Relaxed structures from a DFT study of a vacancy of In next to a vacancy of P in InP (F-43m)

They can include metastable forms, forms that only their symmetry keeps from distorting, and reference structures, such as a clean host or a free molecule. Many lattices were held, and may come from another functional. Learned potentials proposed many of the starting structures, and made any amorphous part.

A supercell with the defect (107 In and 107 P atoms), relaxed in r2SCAN:
214
Lattice="0 0 17.7201 0 17.7203 0 -17.7203 0 0" pbc="T T T"
In -11.838 5.883 0.003
In -0.014 11.784 0.014
In -5.937 17.707 0.013
In -14.879 2.842 0.08
P -16.471 1.259 1.274
P -4.439 1.543 1.399
P -16.179 13.284 1.4
P -10.35 1.481 1.469
P -13.323 4.397 1.457
P -7.403 4.446 1.458
P -1.472 4.406 1.473
P -16.24 7.371 1.47
P -10.345 7.375 1.469
P -4.427 7.375 1.479
P -13.275 10.318 1.459
P -7.392 10.328 1.489
P -1.473 10.298 1.474
P -10.346 13.295 1.479
P -4.435 13.285 1.498
P -7.423 16.248 1.473
P -13.318 16.25 1.47
In -14.816 0.142 2.81
In -17.582 2.909 2.814
In -11.828 2.962 2.947
In -5.933 2.994 2.939
In -14.758 5.893 2.947
In -2.932 5.886 2.932
In -14.729 11.789 2.939
In -2.933 11.769 2.933
In -11.838 14.791 2.929
In -5.95 14.788 2.932
In -8.888 0.02 2.959
In -8.868 5.914 2.956
In -17.7 8.833 2.96
In -11.807 8.853 2.956
In -5.898 8.851 2.952
In -8.869 11.824 2.951
In -3.232 0.355 3.23
In -17.367 14.488 3.232
P -13.3 1.472 4.415
P -7.379 1.483 4.421
P -1.401 1.542 4.438
P -16.248 4.423 4.418
P -10.339 4.432 4.428
P -4.426 4.432 4.426
P -13.288 7.381 4.428
P -7.38 7.386 4.429
P -1.479 7.375 4.427
P -16.237 10.342 4.423
P -10.334 10.341 4.429
P -4.427 10.343 4.428
P -13.289 13.295 4.425
P -7.376 13.293 4.427
P -1.499 13.283 4.437
P -10.346 16.241 4.426
P -4.435 16.222 4.435
P -16.179 16.321 4.436
In -11.821 0.01 5.893
In -5.938 0.011 5.937
In -14.763 2.957 5.891
In -8.863 2.961 5.906
In -2.94 2.992 5.933
In -17.711 5.9 5.895
In -11.815 5.906 5.91
In -5.905 5.907 5.906
In -14.759 8.858 5.907
In -8.861 8.861 5.905
In -2.952 8.851 5.898
In -17.709 11.782 5.938
In -11.814 11.816 5.904
In -5.908 11.813 5.907
In -14.729 14.781 5.932
In -8.87 14.769 5.896
In -0.014 17.707 5.936
In -2.933 14.787 5.951
P -16.241 1.479 7.378
P -10.339 1.479 7.381
P -4.423 1.482 7.378
P -13.292 4.428 7.384
P -7.382 4.433 7.382
P -1.459 4.445 7.403
P -16.241 7.381 7.382
P -10.335 7.385 7.383
P -4.428 7.385 7.381
P -13.286 10.338 7.382
P -7.381 10.339 7.382
P -1.488 10.327 7.394
P -16.237 13.297 7.378
P -10.334 13.291 7.379
P -4.427 13.292 7.377
P -7.392 16.231 7.392
P -1.473 16.247 7.423
P -13.275 16.261 7.402
In -14.771 0.01 8.875
In -8.868 0.008 8.868
In -2.959 0.02 8.887
In -17.71 2.949 8.875
In -11.821 2.954 8.868
In -5.907 2.96 8.863
In -14.767 5.899 8.868
In -8.863 5.905 8.863
In -2.955 5.913 8.869
In -17.713 8.851 8.869
In -11.815 8.857 8.863
In -5.905 8.86 8.861
In -14.759 11.814 8.863
In -8.861 11.815 8.859
In -2.952 11.822 8.869
In -17.7 14.761 8.887
In -11.807 14.764 8.867
In -5.898 14.768 8.869
P -13.297 1.484 10.349
P -7.381 1.479 10.339
P -1.47 1.48 10.349
P -16.236 4.423 10.35
P -10.339 4.43 10.339
P -4.428 4.431 10.34
P -13.289 7.381 10.339
P -7.383 7.385 10.336
P -1.467 7.373 10.347
P -16.241 10.338 10.339
P -10.335 10.337 10.335
P -4.428 10.339 10.335
P -13.288 13.292 10.339
P -7.38 13.291 10.334
P -1.479 13.293 10.345
P -4.427 16.241 10.345
P -16.24 16.25 10.349
P -10.345 16.252 10.345
In -17.713 0.007 11.847
In -5.893 0.01 11.821
In -8.867 2.954 11.821
In -2.947 2.962 11.828
In -11.821 5.899 11.821
In -5.91 5.905 11.815
In -0.001 5.88 11.84
In -14.767 8.852 11.821
In -8.863 8.857 11.815
In -2.955 8.851 11.807
In -17.711 11.826 11.821
In -11.815 11.81 11.815
In -5.906 11.814 11.813
In -14.758 14.773 11.827
In -8.868 14.764 11.806
In -2.932 14.788 11.834
In -11.838 17.717 11.836
In -14.788 2.931 11.854
P -16.251 1.469 13.334
P -10.351 1.485 13.296
P -4.414 1.47 13.3
P -13.294 4.426 13.294
P -7.383 4.427 13.293
P -1.456 4.395 13.325
P -16.236 7.37 13.297
P -10.339 7.381 13.29
P -4.428 7.381 13.289
P -13.292 10.336 13.292
P -7.382 10.338 13.287
P -1.459 10.317 13.276
P -16.248 13.302 13.297
P -10.339 13.292 13.288
P -4.426 13.295 13.288
P -1.472 16.247 13.314
P -13.323 16.263 13.323
P -7.404 16.262 13.274
In -2.94 11.788 14.728
In -5.934 14.781 14.726
In -8.876 0.011 14.77
In -2.808 0.138 14.815
In -11.856 2.931 14.789
In -5.89 2.957 14.763
In -14.788 5.866 14.789
In -8.868 5.899 14.767
In -2.947 5.892 14.758
In -17.71 8.845 14.771
In -11.821 8.852 14.766
In -5.907 8.857 14.76
In -14.763 11.829 14.763
In -8.863 11.814 14.759
In -11.828 14.773 14.757
In -17.582 14.906 14.811
In -0.078 2.839 14.881
In -14.879 17.64 14.878
P -7.38 1.48 16.24
P -10.351 4.424 16.235
P -4.414 4.42 16.25
P -13.297 7.371 16.236
P -7.381 7.381 16.242
P -1.47 7.371 16.24
P -16.241 10.342 16.241
P -10.339 10.339 16.241
P -4.423 10.342 16.238
P -13.3 13.305 16.248
P -7.379 13.299 16.237
P -1.401 13.282 16.178
P -10.35 16.251 16.239
P -4.439 16.322 16.177
P -13.336 1.469 16.251
P -16.25 4.386 16.251
P -1.269 1.251 16.47
P -16.471 16.446 16.461
In -3.233 14.49 17.365
In -2.808 2.905 17.583
In -14.816 14.911 17.579
In -11.848 0.007 17.713
In -8.876 2.951 17.709
In -17.713 5.873 17.713
In -5.893 5.899 17.71
In -14.771 8.846 17.71
In -2.959 8.833 17.7
In -8.868 8.853 17.713
In -11.821 11.827 17.71
In -5.938 11.783 17.709
In -8.888 14.761 17.7
